Relaxed structures: In0.625Ga0.375P0.625Sb0.375/Cd0.8125Mg0.1875S0.875Te0.125 on AlAs0.5625Sb0.4375(110)

Each layer is strained to the substrate's lattice, and an alloy is one quasirandom cell.

Bulk In0.625Ga0.375P0.625Sb0.375, strained in its (110) plane (6 Ga, 10 In, 10 P and 6 Sb atoms), relaxed in r2SCAN+rVV10:
32
Lattice="8.3212 0 0 0 11.768 0 0 0 8.496" pbc="T T T"
P 2.133 4.307 0.936
In 8.282 5.646 0.92
Ga 4.083 0.171 1.022
P 6.159 4.217 1.049
In 4.171 5.806 1.027
Sb 6.136 10.308 0.986
P 2.253 10.445 1.045
In 0.134 0.022 1.152
Ga 6.186 2.831 3.006
In 2.264 8.906 3.026
P 4.227 1.447 3.145
P 8.249 1.642 3.089
P 4.081 7.191 3.142
In 2.129 2.989 3.183
Sb 0.062 7.253 3.165
In 6.055 8.707 3.204
In 8.244 0.204 5.147
Sb 6.194 4.207 5.3
In 4.074 5.954 5.348
Sb 2.179 10.445 5.299
Ga 4.188 0.304 5.361
P 2.164 4.31 5.44
Sb 6.102 10.298 5.431
In 0.123 5.8 5.513
Ga 2.261 3.025 7.44
P 4.116 1.536 7.483
Sb 0.027 1.672 7.458
P 4.225 7.357 7.482
P 8.263 7.376 7.515
Ga 6.224 8.65 7.47
Ga 6.047 2.895 7.587
In 2.104 8.832 7.568

Bulk Cd0.8125Mg0.1875S0.875Te0.125, strained in its (110) plane (13 Cd, 3 Mg, 14 S and 2 Te atoms), relaxed in r2SCAN+rVV10:
32
Lattice="8.3212 0 0 0 11.768 0 0 0 8.3942" pbc="T T T"
Cd 8.29 0.02 1.054
Cd 4.193 0.065 1.068
Te 6.201 4.274 1.058
S 2.126 4.364 1.07
Cd 4.062 6.03 1.054
S 6.218 10.29 1.148
S 2.102 10.38 1.092
Cd 0.11 5.875 1.226
Cd 2.097 2.897 3.143
S 4.195 1.476 3.169
S 8.3 1.465 3.17
S 4.198 7.432 3.181
S 8.275 7.445 3.2
Mg 6.229 8.836 3.159
Cd 2.081 8.854 3.154
Mg 6.239 2.77 3.313
Cd 8.288 5.724 5.091
Cd 4.169 0.018 5.224
S 6.197 4.268 5.228
S 2.112 4.365 5.218
Cd 4.177 5.878 5.226
S 6.219 10.286 5.161
S 2.101 10.361 5.2
Cd 8.311 11.742 5.238
Mg 6.241 2.777 7.171
S 8.296 1.448 7.32
S 4.181 1.457 7.321
Cd 2.073 2.938 7.341
Te 0.026 7.377 7.312
S 4.145 7.387 7.3
Cd 2.223 9.034 7.34
Cd 6.11 8.989 7.356

A superlattice of the two layers (26 Cd, 12 Ga, 20 In, 6 Mg, 20 P, 28 S, 12 Sb and 4 Te atoms), relaxed in r2SCAN:
128
Lattice="8.3212 0 0 0 11.768 0 0 0 33.7803" pbc="T T T"
Sb 6.134 10.466 0.917
P 2.246 10.637 0.955
In 0.108 0.204 1.071
P 6.169 4.205 1.071
P 2.128 4.31 1.079
In 4.179 5.777 1.09
Ga 4.107 0.259 1.216
In 8.279 5.571 1.173
In 2.249 9.077 2.933
P 8.256 1.759 3.067
Ga 6.187 2.948 3.065
P 4.082 7.355 3.071
Sb 0.065 7.419 3.204
In 6.066 8.871 3.151
P 4.235 1.574 3.261
In 2.137 3.088 3.311
In 8.257 0.278 5.107
Sb 6.2 4.365 5.315
In 4.079 6.122 5.308
Sb 2.201 10.533 5.277
Ga 4.195 0.406 5.418
Sb 6.103 10.396 5.444
P 2.171 4.472 5.5
In 0.126 5.959 5.549
Sb 0.035 1.78 7.417
P 4.121 1.668 7.499
Ga 2.261 3.161 7.478
P 4.23 7.483 7.481
Ga 6.226 8.778 7.511
Ga 6.059 3.024 7.574
P 8.268 7.518 7.552
In 2.113 8.959 7.572
In 8.286 5.785 9.439
Ga 4.088 0.3 9.513
P 6.173 4.35 9.52
P 2.135 4.448 9.463
In 4.184 5.938 9.527
Sb 6.133 10.424 9.546
P 2.258 10.573 9.546
In 0.133 0.148 9.632
Ga 6.198 2.976 11.466
In 2.282 9.013 11.522
P 4.229 1.606 11.592
P 8.251 1.773 11.575
In 2.121 3.134 11.703
P 4.103 7.303 11.665
Sb 0.066 7.39 11.683
In 6.062 8.845 11.807
In 8.256 0.341 13.636
Sb 6.211 4.356 13.737
Ga 4.183 0.465 13.751
Sb 2.192 10.593 13.768
In 4.073 6.084 13.898
P 2.135 4.45 13.979
In 0.108 5.967 14.049
Sb 6.098 10.471 14.034
P 4.115 1.625 15.84
Ga 6.096 2.881 15.881
Ga 2.223 3.079 15.912
P 4.206 7.532 15.997
P 8.25 7.565 16.018
In 2.079 8.939 15.998
Sb 0.045 1.62 16.06
Ga 6.21 8.809 16.087
Cd 4.181 11.749 17.814
S 2.132 4.344 17.929
Cd 0.113 5.965 17.951
Cd 4.053 6.054 18.027
Te 6.201 4.296 18.096
S 6.174 10.054 18.096
Cd 8.273 11.58 18.124
S 2.122 10.21 18.182
S 4.192 1.318 20.026
Cd 2.091 2.765 19.989
S 8.27 7.28 20.145
S 8.29 1.336 20.202
Mg 6.224 8.665 20.169
Mg 6.223 2.617 20.276
S 4.198 7.288 20.26
Cd 2.075 8.677 20.25
Cd 8.29 5.555 22.03
S 2.11 4.184 22.121
S 6.215 10.178 22.109
Cd 4.165 11.697 22.148
S 6.191 4.103 22.203
S 2.102 10.255 22.232
Cd 4.166 5.699 22.257
Cd 8.308 11.631 22.273
Mg 6.235 2.656 24.171
S 4.187 1.323 24.292
S 8.287 1.339 24.34
Cd 2.077 2.803 24.282
Te 0.022 7.221 24.257
S 4.137 7.242 24.305
Cd 6.106 8.845 24.283
Cd 2.215 8.896 24.359
S 2.123 4.223 26.416
Cd 4.067 5.882 26.449
Te 6.195 4.112 26.49
S 6.212 10.165 26.459
S 2.102 10.268 26.488
Cd 4.197 11.729 26.473
Cd 8.28 11.667 26.455
Cd 0.1 5.733 26.583
Mg 6.227 8.714 28.446
Cd 2.1 2.746 28.485
Cd 2.081 8.748 28.55
S 4.195 1.322 28.628
S 8.293 1.335 28.57
S 4.198 7.317 28.558
S 8.272 7.326 28.552
Mg 6.232 2.628 28.776
Cd 8.294 5.602 30.441
S 6.212 10.184 30.41
S 2.107 4.233 30.542
Cd 4.163 5.727 30.563
S 2.106 10.221 30.626
Cd 8.315 11.614 30.644
S 6.197 4.153 30.677
Cd 4.165 11.679 30.748
Cd 6.077 8.798 32.53
S 8.287 1.477 32.632
Mg 6.218 2.819 32.743
Cd 2.098 2.927 32.748
Te 0.055 7.238 32.693
S 4.127 7.16 32.703
Cd 2.279 8.961 32.833
S 4.188 1.414 32.867
